Relaxed crystal structures

K2PbI4 (Cmmm), relaxed in HSEsol:
{"group": "Cmmm", "cell": {"a": 10.188, "b": 13.975, "c": 4.726}, "sites": [["K", "4e", 0.25, 0.25, 0], ["Pb", "2c", 0.5, 0, 0.5], ["I", "4g", 0.2837, 0, 0], ["I", "4j", 0, 0.2705, 0.5]]}

K7Pb4CuI16 (Pm), relaxed in HSEsol:
{"group": "Pm", "cell": {"a": 9.965, "b": 9.433, "c": 13.805, "beta": 89.52}, "sites": [["Cu", "1a", 0.3784, 0, 0.1516], ["K", "1a", 0.6997, 0, 0.2844], ["K", "1a", 0.312, 0, 0.711], ["K", "1a", 0.8168, 0, 0.7804], ["K", "1b", 0.1782, 0.5, 0.2149], ["K", "1b", 0.6913, 0.5, 0.2849], ["K", "1b", 0.3114, 0.5, 0.7122], ["K", "1b", 0.8172, 0.5, 0.7778], ["Pb", "2c", 0.4991, 0.2543, -0.0049], ["Pb", "2c", 0.0047, 0.2473, 0.4943], ["I", "1a", 0.2747, 0, -0.0156], ["I", "1a", 0.711, 0, 0.0253], ["I", "1a", 0.7841, 0, 0.5279], ["I", "1a", 0.2206, 0, 0.4698], ["I", "1b", 0.279, 0.5, -0.0297], ["I", "1b", 0.7158, 0.5, 0.0258], ["I", "1b", 0.7837, 0.5, 0.5271], ["I", "1b", 0.2237, 0.5, 0.4677], ["I", "2c", -0.0579, 0.2513, 0.2727], ["I", "2c", 0.0599, 0.2492, 0.7295], ["I", "2c", 0.5562, 0.2499, 0.7711], ["I", "2c", 0.4361, 0.2353, 0.2291]]}

K2PbI4 (Pbam), relaxed in HSEsol:
{"group": "Pbam", "cell": {"a": 9.931, "b": 13.822, "c": 4.749}, "sites": [["K", "4g", 0.1879, 0.2185, 0], ["Pb", "2d", 0.5, 0, 0.5], ["I", "4g", 0.2819, -0.0266, 0], ["I", "4h", -0.0561, 0.2717, 0.5]]}

K5Pb3CuI12 (Pm), relaxed in HSEsol:
{"group": "Pm", "cell": {"a": 8.666, "b": 14.033, "c": 8.659, "beta": 107.02}, "sites": [["Cu", "1a", 0.2706, 0, 0.593], ["K", "2c", 0, 0.3275, 0.4985], ["K", "1a", 0.5097, 0, 0.016], ["K", "2c", 0.5007, 0.3337, 0.0014], ["Pb", "2c", 0.5094, 0.1695, 0.4986], ["Pb", "1b", 0.4995, 0.5, 0.4988], ["I", "1a", 0.2677, 0, 0.2991], ["I", "2c", 0.2833, 0.3366, 0.2834], ["I", "1a", 0.7026, 0, 0.7126], ["I", "2c", 0.7178, 0.3328, 0.7183], ["I", "2c", 0.2634, 0.1568, 0.7357], ["I", "1b", 0.2671, 0.5, 0.7293], ["I", "2c", 0.7245, 0.1686, 0.2705], ["I", "1b", 0.7326, 0.5, 0.2727]]}

K5AgPb3I12 (Pm), relaxed in HSEsol:
{"group": "Pm", "cell": {"a": 8.44, "b": 14.103, "c": 8.718, "beta": 107.47}, "sites": [["Ag", "1a", 0.9355, 0, 0.2984], ["K", "2c", 0.0018, 0.3295, 0.4958], ["K", "1a", 0.4712, 0, -0.0028], ["K", "2c", 0.5029, 0.3331, -0.0012], ["Pb", "2c", 0.5, 0.1644, 0.5192], ["Pb", "1b", 0.5028, 0.5, 0.5], ["I", "1a", 0.2572, 0, 0.2952], ["I", "2c", 0.2903, 0.3332, 0.286], ["I", "1a", 0.7142, 0, 0.7299], ["I", "2c", 0.7231, 0.3307, 0.7185], ["I", "2c", 0.2675, 0.169, 0.7322], ["I", "1b", 0.269, 0.5, 0.7278], ["I", "2c", 0.736, 0.1583, 0.2677], ["I", "1b", 0.7364, 0.5, 0.2681]]}

K5AgPb3I12 (Pm), relaxed in HSEsol:
{"group": "Pm", "cell": {"a": 8.619, "b": 14.155, "c": 8.692, "beta": 107.2}, "sites": [["Ag", "1a", 0.2408, 0, 0.5835], ["K", "2c", 0.0012, 0.3293, 0.4985], ["K", "1a", 0.5163, 0, 0.0092], ["K", "2c", 0.5069, 0.336, 0.0037], ["Pb", "2c", 0.5054, 0.1694, 0.493], ["Pb", "1b", 0.4995, 0.5, 0.4984], ["I", "1a", 0.2692, 0, 0.2776], ["I", "2c", 0.2835, 0.3383, 0.2815], ["I", "1a", 0.702, 0, 0.7028], ["I", "2c", 0.7156, 0.3303, 0.713], ["I", "2c", 0.2658, 0.1674, 0.7437], ["I", "1b", 0.2701, 0.5, 0.7297], ["I", "2c", 0.7257, 0.1687, 0.2715], ["I", "1b", 0.7362, 0.5, 0.2741]]}

K5AgPb3I12 (Pm), relaxed in r2SCAN:
{"group": "Pm", "cell": {"a": 8.598, "b": 14.341, "c": 8.748, "beta": 107.7}, "sites": [["Ag", "1a", 0.2217, 0, 0.5731], ["K", "2c", 0.0022, 0.3302, 0.4992], ["K", "1a", 0.5153, 0, 0.0054], ["K", "2c", 0.5068, 0.3338, 0.0037], ["Pb", "2c", 0.509, 0.1671, 0.4944], ["Pb", "1b", 0.4994, 0.5, 0.4977], ["I", "1a", 0.2633, 0, 0.2713], ["I", "2c", 0.281, 0.337, 0.279], ["I", "1a", 0.7153, 0, 0.7074], ["I", "2c", 0.7201, 0.3297, 0.7172], ["I", "2c", 0.2599, 0.1653, 0.7439], ["I", "1b", 0.2695, 0.5, 0.7328], ["I", "2c", 0.7322, 0.1659, 0.2729], ["I", "1b", 0.7378, 0.5, 0.2709]]}

K5Pb3CuI12 (P1), relaxed in HSEsol:
{"group": "P1", "cell": {"a": 8.331, "b": 14.197, "c": 8.706, "alpha": 90.74, "beta": 108.89, "gamma": 88.53}, "sites": [["Cu", "1a", 0.0871, 0.0993, 0.4205], ["K", "1a", 0.0055, 0.3437, 0.4944], ["K", "1a", -0.0047, 0.6779, 0.503], ["K", "1a", 0.5028, -0.0012, -0.0052], ["K", "1a", 0.5131, 0.3331, -0.0006], ["K", "1a", 0.4883, 0.6757, -0.0005], ["Pb", "1a", 0.5267, 0.159, 0.5065], ["Pb", "1a", 0.5014, 0.5011, 0.4987], ["Pb", "1a", 0.4926, 0.8344, 0.5069], ["I", "1a", 0.2586, 0.0072, 0.2762], ["I", "1a", 0.2939, 0.3288, 0.2791], ["I", "1a", 0.2726, 0.6616, 0.2843], ["I", "1a", 0.7282, -0.0066, 0.7212], ["I", "1a", 0.7331, 0.3255, 0.7218], ["I", "1a", 0.7159, 0.6678, 0.7207], ["I", "1a", 0.2579, 0.1613, 0.7022], ["I", "1a", 0.2732, 0.502, 0.7329], ["I", "1a", 0.2577, 0.843, 0.7299], ["I", "1a", 0.7812, 0.1528, 0.2853], ["I", "1a", 0.73, 0.5049, 0.2649], ["I", "1a", 0.7155, 0.838, 0.2718]]}

K5LiPb3I12 (P2/m), relaxed in HSEsol:
{"group": "P2/m", "cell": {"a": 8.128, "b": 14.117, "c": 8.692, "beta": 109.11}, "sites": [["K", "1a", 0, 0, 0], ["K", "2i", 0, 0.3223, 0], ["K", "2l", 0.5, 0.3328, 0.5], ["Li", "1g", 0.5, 0, 0.5], ["Pb", "1f", 0, 0.5, 0.5], ["Pb", "2k", 0, 0.1604, 0.5], ["I", "2m", 0.2518, 0, 0.7147], ["I", "2n", 0.2289, 0.5, 0.2614], ["I", "4o", 0.2234, 0.3308, 0.723], ["I", "4o", 0.255, 0.1513, 0.2854]]}

K5AgPb3I12 (P2/m), relaxed in HSEsol:
{"group": "P2/m", "cell": {"a": 8.109, "b": 14.118, "c": 8.705, "beta": 109.1}, "sites": [["K", "1a", 0, 0, 0], ["K", "2i", 0, 0.3228, 0], ["K", "2l", 0.5, 0.3323, 0.5], ["Ag", "1g", 0.5, 0, 0.5], ["Pb", "1f", 0, 0.5, 0.5], ["Pb", "2k", 0, 0.1604, 0.5], ["I", "2m", 0.2539, 0, 0.7127], ["I", "2n", 0.2296, 0.5, 0.2618], ["I", "4o", 0.2234, 0.3309, 0.7232], ["I", "4o", 0.2555, 0.1508, 0.2856]]}

K5AgPb3I12 (Pm), relaxed in HSEsol:
{"group": "Pm", "cell": {"a": 8.459, "b": 14.153, "c": 8.583, "beta": 109.86}, "sites": [["Ag", "1a", 0.8873, 0, 0.1555], ["K", "2c", -0.0045, 0.3273, 0.4826], ["K", "1a", 0.4319, 0, 0.0011], ["K", "2c", 0.5034, 0.3304, -0.0041], ["Pb", "2c", 0.507, 0.1616, 0.5227], ["Pb", "1b", 0.5032, 0.5, 0.5], ["I", "1a", 0.2413, 0, 0.2941], ["I", "2c", 0.2935, 0.3246, 0.2849], ["I", "1a", 0.7304, 0, 0.7916], ["I", "2c", 0.7305, 0.3321, 0.722], ["I", "2c", 0.267, 0.1703, 0.7209], ["I", "1b", 0.2676, 0.5, 0.7199], ["I", "2c", 0.7287, 0.1537, 0.2594], ["I", "1b", 0.7298, 0.5, 0.2643]]}

K5AgPb3I12 (P1), relaxed in HSEsol:
{"group": "P1", "cell": {"a": 8.312, "b": 14.091, "c": 8.688, "alpha": 89.95, "beta": 109.15, "gamma": 92.09}, "sites": [["Ag", "1a", -0.0092, 0.029, 0.4113], ["K", "1a", -0.0049, 0.334, 0.5074], ["K", "1a", 0.0065, 0.6706, 0.489], ["K", "1a", 0.4913, -0.0004, -0.0037], ["K", "1a", 0.4754, 0.3265, -0.0091], ["K", "1a", 0.5284, 0.6756, 0.0081], ["Pb", "1a", 0.4882, 0.1612, 0.4988], ["Pb", "1a", 0.5001, 0.5013, 0.4985], ["Pb", "1a", 0.5127, 0.8396, 0.5136], ["I", "1a", 0.2566, -0.0088, 0.2758], ["I", "1a", 0.2673, 0.331, 0.2786], ["I", "1a", 0.2926, 0.6666, 0.2758], ["I", "1a", 0.7265, 0.0126, 0.7261], ["I", "1a", 0.7099, 0.3319, 0.7245], ["I", "1a", 0.7364, 0.6722, 0.7187], ["I", "1a", 0.2172, 0.1386, 0.6896], ["I", "1a", 0.2734, 0.5045, 0.7335], ["I", "1a", 0.2808, 0.83, 0.7323], ["I", "1a", 0.7304, 0.1641, 0.2708], ["I", "1a", 0.7295, 0.4966, 0.2643], ["I", "1a", 0.7728, 0.8621, 0.2989]]}

K5AgPb3I12 (Pm), relaxed in HSEsol:
{"group": "Pm", "cell": {"a": 9.997, "b": 14.209, "c": 13.793, "beta": 89.67}, "sites": [["Ag", "1a", 0.3668, 0, 0.1576], ["Ag", "1a", 0.9526, 0, 0.6813], ["K", "2c", 0.1851, 0.3298, 0.2141], ["K", "2c", 0.8147, 0.3297, 0.7833], ["K", "1a", 0.3277, 0, 0.7129], ["K", "1a", 0.6989, 0, 0.2794], ["K", "2c", 0.3197, 0.3354, 0.7151], ["K", "2c", 0.6909, 0.3352, 0.2819], ["Pb", "2c", 0.4999, 0.1686, -0.0072], ["Pb", "2c", 0.9996, 0.1699, 0.4943], ["Pb", "1b", 0.4986, 0.5, -0.0005], ["Pb", "1b", 0.9992, 0.5, 0.4995], ["I", "1a", 0.2708, 0, -0.0279], ["I", "1a", 0.7723, 0, 0.5321], ["I", "2c", 0.2804, 0.3384, -0.0303], ["I", "2c", 0.7811, 0.3376, 0.528], ["I", "1a", 0.7023, 0, 0.0268], ["I", "1a", 0.2075, 0, 0.4756], ["I", "2c", 0.7154, 0.3303, 0.027], ["I", "2c", 0.2172, 0.3309, 0.4709], ["I", "2c", 0.4431, 0.1671, 0.2371], ["I", "2c", 0.0643, 0.1665, 0.7363], ["I", "1b", 0.4415, 0.5, 0.229], ["I", "1b", 0.0583, 0.5, 0.727], ["I", "2c", 0.5573, 0.1683, 0.7729], ["I", "2c", 0.943, 0.1685, 0.2757], ["I", "1b", 0.5626, 0.5, 0.7719], ["I", "1b", 0.9465, 0.5, 0.27]]}

K5Pb3AuI12 (Pm), relaxed in r2SCAN:
{"group": "Pm", "cell": {"a": 8.453, "b": 14.276, "c": 8.815, "beta": 107.85}, "sites": [["K", "1a", 0, 0, 0], ["K", "2c", 0.0246, 0.3324, 0.0022], ["K", "2c", 0.5235, 0.3289, 0.4993], ["Pb", "1b", 0.0231, 0.5, 0.5023], ["Pb", "2c", 0.0203, 0.1639, 0.5255], ["Au", "1a", 0.4548, 0, 0.2868], ["I", "1a", 0.2417, 0, 0.733], ["I", "1a", 0.7722, 0, 0.2913], ["I", "1b", 0.2599, 0.5, 0.2701], ["I", "1b", 0.789, 0.5, 0.7324], ["I", "2c", 0.248, 0.3301, 0.7248], ["I", "2c", 0.2603, 0.1564, 0.2719], ["I", "2c", 0.786, 0.1674, 0.7372], ["I", "2c", 0.8082, 0.3335, 0.286]]}

K5Pb3CuI12 (Pm), relaxed in HSEsol:
{"group": "Pm", "cell": {"a": 8.286, "b": 14.069, "c": 8.747, "beta": 107.37}, "sites": [["Cu", "1a", 0.9217, 0, 0.2934], ["K", "2c", 0.0029, 0.3288, 0.495], ["K", "1a", 0.4595, 0, 0.0042], ["K", "2c", 0.5102, 0.3311, 0.0018], ["Pb", "2c", 0.495, 0.1616, 0.5196], ["Pb", "1b", 0.5036, 0.5, 0.5], ["I", "1a", 0.2295, 0, 0.3006], ["I", "2c", 0.2905, 0.3335, 0.284], ["I", "1a", 0.711, 0, 0.7352], ["I", "2c", 0.7236, 0.328, 0.7162], ["I", "2c", 0.265, 0.17, 0.737], ["I", "1b", 0.2709, 0.5, 0.7305], ["I", "2c", 0.7458, 0.1503, 0.2725], ["I", "1b", 0.7415, 0.5, 0.2669]]}
